Relaxed surfaces of BaLa2ZnO5 (I4/mcm)

Miller indices refer to the conventional cell with roughly a = 6.9 Å, c = 11.6 Å. A slab's termination, or an adsorbate's site, needn't be the most stable one. Unless it was free, the lattice is the bulk crystal's, which may come from another functional.

A (112) slab (6 Ba, 12 La, 30 O and 6 Zn atoms), relaxed in r2SCAN:
54
Lattice="7.5772 0 0 0 9.7645 0 0 0 27.001" pbc="T T F"
O 6.318 1.913 8.201
Zn 0.538 2.356 8.222
O 4.431 4.668 8.264
La 4.147 2.558 8.456
O 1.975 1.143 8.633
O 1.395 3.913 8.933
Ba 6.662 5.17 9.667
La 2.878 5.604 9.727
O 4.759 7.579 9.702
O 0.995 7.333 9.806
La 2.766 9.04 9.842
Ba 6.62 9.577 9.817
O 4.216 0.996 10.559
O 3.93 3.786 10.849
La 1.778 2.512 11.095
O 7.051 2.477 11.459
O 1.324 0.023 11.566
Zn 5.115 2.421 11.593
Zn 5.029 7.374 11.634
O 1.316 4.927 11.736
O 3.119 7.371 11.975
La 0.84 7.3 12.211
O 6.127 5.936 12.401
O 6.106 8.77 12.515
O 1.822 2.379 13.445
Ba 3.501 0.004 13.501
La 7.29 0.771 13.501
La 7.29 4.172 13.501
Ba 3.501 4.888 13.501
O 5.181 2.379 13.556
O 0.897 8.77 14.486
O 0.876 5.936 14.6
La 6.162 7.3 14.79
O 3.883 7.371 15.026
O 5.686 4.927 15.265
O 5.679 0.023 15.435
Zn 1.887 2.421 15.408
Zn 1.974 7.374 15.367
O 7.529 2.477 15.542
La 5.225 2.512 15.906
O 3.073 3.786 16.152
O 2.787 0.996 16.442
O 6.008 7.333 17.195
La 4.236 9.04 17.159
Ba 0.383 9.577 17.184
Ba 0.34 5.17 17.334
La 4.124 5.604 17.274
O 2.244 7.579 17.299
O 5.608 3.913 18.068
O 5.028 1.143 18.368
La 2.855 2.558 18.545
O 2.572 4.668 18.737
O 0.685 1.913 18.8
Zn 6.464 2.356 18.779

A (112) slab (6 Ba, 12 La, 30 O and 6 Zn atoms), relaxed in r2SCAN with the first 21 atoms held:
54
Lattice="7.5772 0 0 0 9.7645 0 0 0 26.6958" pbc="T T F"
O 2.759 1.023 11.329
O 2.759 3.859 11.329
La 0.474 2.441 11.634
O 5.732 2.441 11.979
O 0 0 12.196
Zn 3.789 2.441 12.196
O 0 4.882 12.196
Zn 3.789 7.323 12.196
O 1.846 7.323 12.413
La 7.104 7.323 12.758
O 4.818 5.906 13.063
O 4.818 8.741 13.063
O 0.527 2.441 13.978
Ba 2.216 0 14.063
La 6.004 0.735 14.063
O 3.905 2.441 14.147
La 6.004 4.147 14.063
Ba 2.216 4.882 14.063
O 7.191 5.906 15.062
O 7.191 8.741 15.062
La 4.905 7.323 15.367
La 3.486 7.323 7.996
O 1.295 7.323 8.152
Zn 7.099 7.323 8.485
O 3.234 5.011 8.596
O 3.234 9.636 8.596
Zn 6.824 2.441 8.756
La 2.825 2.441 8.923
O 4.989 2.441 8.91
O 0.355 1.034 9.346
O 0.355 3.848 9.346
O 3.609 7.323 10.23
La 1.578 5.554 10.327
O 6.824 7.323 10.298
La 1.578 9.092 10.327
Ba 5.281 0.039 10.445
Ba 5.281 4.844 10.445
O 2.579 7.323 15.562
O 4.468 4.963 15.835
O 4.468 9.684 15.835
Zn 0.686 2.441 15.995
Zn 0.676 7.323 15.963
O 6.306 2.441 16.205
O 1.681 0.909 16.676
La 3.916 2.441 16.741
O 1.681 3.974 16.676
Ba 6.578 4.982 17.682
La 2.939 5.603 17.692
O 4.745 7.323 17.698
La 2.939 9.044 17.692
Ba 6.578 9.665 17.682
O 0.926 7.323 17.9
O 4.319 0.813 18.456
O 4.319 4.069 18.456

A (102) slab (10 Ba, 20 La, 50 O and 10 Zn atoms), relaxed in r2SCAN:
90
Lattice="6.9045 0 0 0 18.0278 0 0 0 26.2282" pbc="T T F"
La 1.561 3.511 7.967
La 5.343 12.525 7.967
O 0.738 1.287 8.227
O 2.254 5.683 8.164
O 6.167 10.3 8.227
O 4.65 14.697 8.164
O 3.425 2.626 8.816
O 3.479 11.64 8.816
Zn 3.252 7.024 8.895
Ba 0.067 7.063 8.852
Zn 3.653 16.038 8.895
Ba 6.838 16.077 8.852
O 6.437 4.239 8.991
O 0.467 13.253 8.991
O 2.398 8.7 9.249
O 4.507 17.714 9.249
La 5.647 1.812 9.37
La 1.258 10.826 9.37
La 2.204 0.87 10.045
La 4.7 9.883 10.045
O 4.606 7.112 10.201
O 2.299 16.126 10.201
O 1.257 2.88 10.732
O 5.647 11.894 10.732
Zn 0.133 4.466 10.844
Zn 6.771 13.48 10.844
Ba 3.538 4.435 10.942
O 6.84 8.967 10.932
Ba 3.366 13.449 10.942
O 0.065 17.981 10.932
O 1.046 6.176 11.237
O 5.858 15.19 11.237
O 4.595 1.815 11.485
O 2.309 10.829 11.485
La 2.163 8.206 11.729
La 4.742 17.22 11.729
La 5.648 7.281 12.375
La 1.257 16.295 12.375
O 5.973 4.652 12.496
O 0.931 13.666 12.496
O 2.561 0.207 12.65
O 4.343 9.22 12.65
Ba 0.123 1.863 13.114
Zn 3.507 1.863 13.114
O 3.452 6.37 13.114
Zn 3.397 10.876 13.114
Ba 6.782 10.876 13.114
O 3.452 15.383 13.114
O 2.561 3.519 13.578
O 4.343 12.533 13.578
O 0.931 8.087 13.732
O 5.973 17.101 13.732
La 1.257 5.458 13.853
La 5.648 14.472 13.853
La 4.742 4.533 14.499
La 2.163 13.547 14.499
O 4.595 1.91 14.743
O 2.309 10.924 14.743
O 5.858 6.563 14.991
O 1.046 15.577 14.991
O 0.065 3.772 15.296
Ba 3.366 8.304 15.286
O 6.84 12.786 15.296
Ba 3.538 17.318 15.286
Zn 6.771 8.273 15.384
Zn 0.133 17.287 15.384
O 1.257 0.845 15.496
O 5.647 9.859 15.496
O 2.299 5.627 16.027
O 4.606 14.641 16.027
La 2.204 2.856 16.184
La 4.7 11.869 16.184
La 5.647 1.913 16.858
La 1.258 10.927 16.858
O 4.507 4.039 16.98
O 2.398 13.053 16.98
O 0.467 8.5 17.237
O 6.437 17.514 17.237
Zn 3.653 5.715 17.333
Zn 3.252 14.729 17.333
O 3.425 1.099 17.412
Ba 6.838 5.676 17.376
O 3.479 10.113 17.412
Ba 0.067 14.69 17.376
O 0.738 2.439 18.002
O 6.167 11.452 18.002
O 4.65 7.056 18.064
O 2.254 16.07 18.064
La 1.561 0.214 18.262
La 5.343 9.228 18.262

A (101) slab (8 Ba, 16 La, 40 O and 8 Zn atoms), relaxed in r2SCAN:
72
Lattice="7.5772 0 0 -1.2856 12.2925 0 0 0 27.6633" pbc="T T F"
O 0.259 0.283 8.201
O 3.193 10.808 8.233
O 0.076 4.716 8.295
La 0.492 2.441 8.868
La 3.545 8.711 8.958
O 1.286 8.182 9.254
Ba 0.86 11.19 9.313
O 5.755 2.211 9.407
O 5.765 9.572 9.445
La 4.776 11.864 9.399
O 2.698 3.505 9.465
Ba 5.419 4.904 9.53
Zn 3.876 2.11 9.634
Zn -0.553 8.253 9.582
La 1.413 5.583 9.812
O 3.651 6.771 10.455
O 3.875 0.6 10.748
O -0.577 6.881 10.929
O 0.587 1.086 10.955
O 3.187 9.815 10.97
O 0.039 3.966 11.061
La 6.132 2.084 11.959
La 1.591 8.293 11.967
O 0.325 10.266 11.98
O 4.806 4.119 12.152
Zn 3.81 5.82 12.191
Zn -0.621 11.95 12.271
Ba 2.179 2.758 12.393
Ba 5.383 8.986 12.363
O 1.876 5.784 12.539
O 5.016 11.827 12.539
La 2.697 11.593 12.698
La -0.453 5.498 12.873
O 1.748 0.134 13.849
O 4.419 1.559 13.787
O 4.818 6.46 13.754
O 2.683 9.233 13.815
O 7.19 2.906 13.91
O 0.013 7.808 13.876
La 4.885 3.868 14.79
La 0.449 10.066 14.965
O 2.556 3.583 15.124
O 5.707 9.832 15.125
Ba 6.626 0.381 15.301
Ba 2.253 6.608 15.27
Zn 3.766 9.709 15.392
Zn 0.621 3.546 15.472
O -0.374 5.248 15.511
La 2.84 1.073 15.696
La 5.877 7.282 15.704
O 2.821 11.393 15.683
O 4.393 5.4 16.602
O 5.008 2.485 16.734
O 3.845 8.281 16.708
O -0.041 11.844 16.693
O 0.557 8.767 16.915
O 0.78 2.596 17.208
La 3.018 3.783 17.852
Zn 0.556 7.256 18.029
Zn 4.984 1.113 18.081
Ba 6.589 4.462 18.133
O 1.733 5.862 18.198
O 4.958 12.087 18.218
O 6.253 7.155 18.257
La 5.947 9.795 18.264
O 3.145 1.185 18.409
Ba 2.286 10.469 18.35
La 0.887 0.655 18.705
La 3.94 6.925 18.795
O 4.356 4.65 19.368
O -0.047 10.851 19.43
O 4.172 9.084 19.463

A (111) slab (10 Ba, 20 La, 50 O and 10 Zn atoms), relaxed in r2SCAN:
90
Lattice="9.7645 0 0 -4.8822 12.5757 0 0 0 27.0482" pbc="T T F"
Zn -2.383 9.014 8.237
Ba -0.027 2.425 8.308
O 7.652 0.729 8.443
La 2.452 5.453 8.446
O 5.812 9.967 8.58
O -0.893 10.098 8.629
O -0.058 4.999 8.85
O -2.384 7.26 8.897
O 4.596 5.472 9.058
La 4.189 11.463 9.159
La 0.72 11.674 9.188
O 2.336 3.439 9.344
La 7.368 5.201 9.59
O 2.388 9.948 9.632
O 0.977 0.503 9.746
O 3.956 0.405 10.014
Zn 7.271 1.666 10.136
Zn 2.528 1.654 10.159
Ba 4.91 7.962 10.194
Ba -0.005 8.089 10.212
O 2.213 6.405 10.454
La -2.419 11.075 10.541
O -0.966 2.84 10.685
O 6.054 3.048 10.731
O 2.316 12.552 11.13
La 4.201 4.264 11.205
La 0.728 4.35 11.315
O 4.822 10.729 11.314
O 0.031 10.64 11.359
O -2.456 8.905 11.644
O -1.095 5.797 11.68
O 5.911 5.831 11.787
O 2.449 2.453 11.973
La 2.416 10.395 11.981
Ba -0.012 0.762 12.387
Zn 2.42 7.042 12.35
Zn -2.441 7.075 12.357
Ba 4.894 0.742 12.531
La 7.307 3.715 12.824
O 3.856 8.288 12.822
O -2.482 11.741 12.847
O 1.007 8.273 12.902
O 2.446 5.243 13.058
O 0 3.445 13.524
O 4.882 3.445 13.524
La -0.758 9.721 13.545
La 5.64 9.744 13.503
O 7.319 1.646 13.991
O 3.875 11.192 14.146
La 2.458 3.175 14.224
O -2.401 7.724 14.201
O 1.027 11.177 14.226
Ba 4.871 6.147 14.517
Ba 0.012 6.128 14.661
Zn -2.441 12.39 14.691
Zn 2.462 12.423 14.698
O 7.315 4.436 15.075
La 2.466 9.07 15.068
O 3.853 1.058 15.261
O 1.095 1.092 15.368
O -2.427 10.56 15.404
La -0.728 2.54 15.733
O 0.06 8.736 15.734
O 4.852 8.825 15.689
La 5.563 2.626 15.843
O 2.567 6.913 15.918
O 3.71 3.841 16.318
O 0.966 4.049 16.363
La -2.463 8.39 16.507
O 7.552 0.484 16.594
Ba 4.887 11.377 16.837
Zn 2.493 5.224 16.913
Zn 7.236 5.236 16.89
Ba -0.028 11.503 16.854
O 5.809 6.484 17.034
O -0.977 6.387 17.302
O 2.494 9.517 17.417
La 2.397 1.689 17.458
O 7.428 3.45 17.704
La 4.162 7.791 17.86
La 0.693 8.002 17.89
O 5.168 1.417 17.99
O 0.058 1.89 18.199
O -2.498 12.205 18.151
O 5.775 9.367 18.419
O -0.929 9.498 18.468
La 7.313 1.436 18.602
O 2.112 6.16 18.605
Ba 0.027 4.465 18.74
Zn -2.499 10.451 18.812

A (213) slab (10 Ba, 20 La, 50 O and 10 Zn atoms), relaxed in r2SCAN with the first 37 atoms held:
90
Lattice="7.5772 0 0 3.1458 15.1151 0 0 0 29.0965" pbc="T T F"
O 4.431 3.809 12.136
La 4.905 6.313 12.194
O 7.191 7.762 12.249
O 3.905 11.345 12.218
O 2.586 6.228 12.529
La 6.004 13.019 12.558
O 1.672 2.603 12.724
Zn 8.22 6.174 12.739
Ba 9.793 13.732 12.739
O 4.431 8.54 13.342
Ba 6.647 3.348 13.945
Zn 8.22 10.905 13.945
O 7.191 14.477 13.961
La 2.859 4.06 14.127
O 6.277 10.852 14.155
O 9.25 9.317 14.436
O 4.958 5.734 14.466
La 3.958 10.766 14.49
O 4.431 13.271 14.548
La 1.759 0.66 14.606
O 8.336 5.692 14.63
O 4.045 2.109 14.661
O 7.017 0.574 14.941
La 2.859 7.366 14.97
O 9.25 12.065 15.136
Zn 5.074 0.521 15.151
Ba 6.647 8.078 15.151
O 1.286 2.886 15.754
Zn 5.074 5.252 16.357
O 4.045 8.823 16.373
Ba 6.647 12.809 16.357
La 2.859 13.522 16.539
O 3.131 5.198 16.567
O 6.104 3.664 16.848
O 1.812 0.081 16.878
La 8.389 5.113 16.902
O 8.863 7.617 16.96
O 7.644 13.86 8.24
O 7.51 4.966 8.896
Ba 5.487 14.839 9.196
La 5.885 0.14 9.352
Zn 3.665 7.046 9.41
La 7.209 7.061 9.483
O 7.893 1.688 9.619
O 1.847 7.089 9.611
La 7.945 11.992 9.609
O 4.208 1.803 9.706
O 4.652 5.482 9.71
O 7.617 9.591 9.846
O 10.128 13.156 9.825
La 6.052 3.637 10.065
Ba 2.125 4.266 10.16
O 5.704 12.125 10.196
O 4.775 8.262 10.333
Zn 3.869 12.076 10.436
O 7.585 14.269 11.031
Zn 0.591 1.442 11.519
Ba 2.115 8.987 11.531
La 6.015 9.722 11.587
O 7.094 4.961 11.738
La 3.998 1.384 12.032
O 6.284 1.353 11.992
O 8.085 11.47 12.081
O 4.771 14.954 12.06
La 9.313 10.149 16.919
O 5.247 0.018 17.107
La 7.343 1.704 17.345
O 7.034 10.058 17.263
O 4.069 11.579 17.267
Ba 3.53 2.422 17.386
Zn 5.119 9.95 17.601
O 5.994 6.348 17.766
O 8.828 12.294 18.078
O 1.085 3.202 18.679
Ba 3.577 7.307 18.713
Zn 5.008 14.483 18.655
La 7.399 7.928 18.878
O 3.167 14.418 18.949
O 5.712 2.021 19.255
O 9.137 9.609 19.337
O 6.321 13.421 19.339
La 6.062 4.229 19.38
O 5.432 9.302 19.45
La 8.517 14.612 19.456
O 8.241 5.832 19.607
Zn 2.053 4.501 19.706
La 7.443 11.335 19.702
O 3.89 4.794 19.751
Ba 3.379 11.743 19.882
O 8.812 12.676 20.821
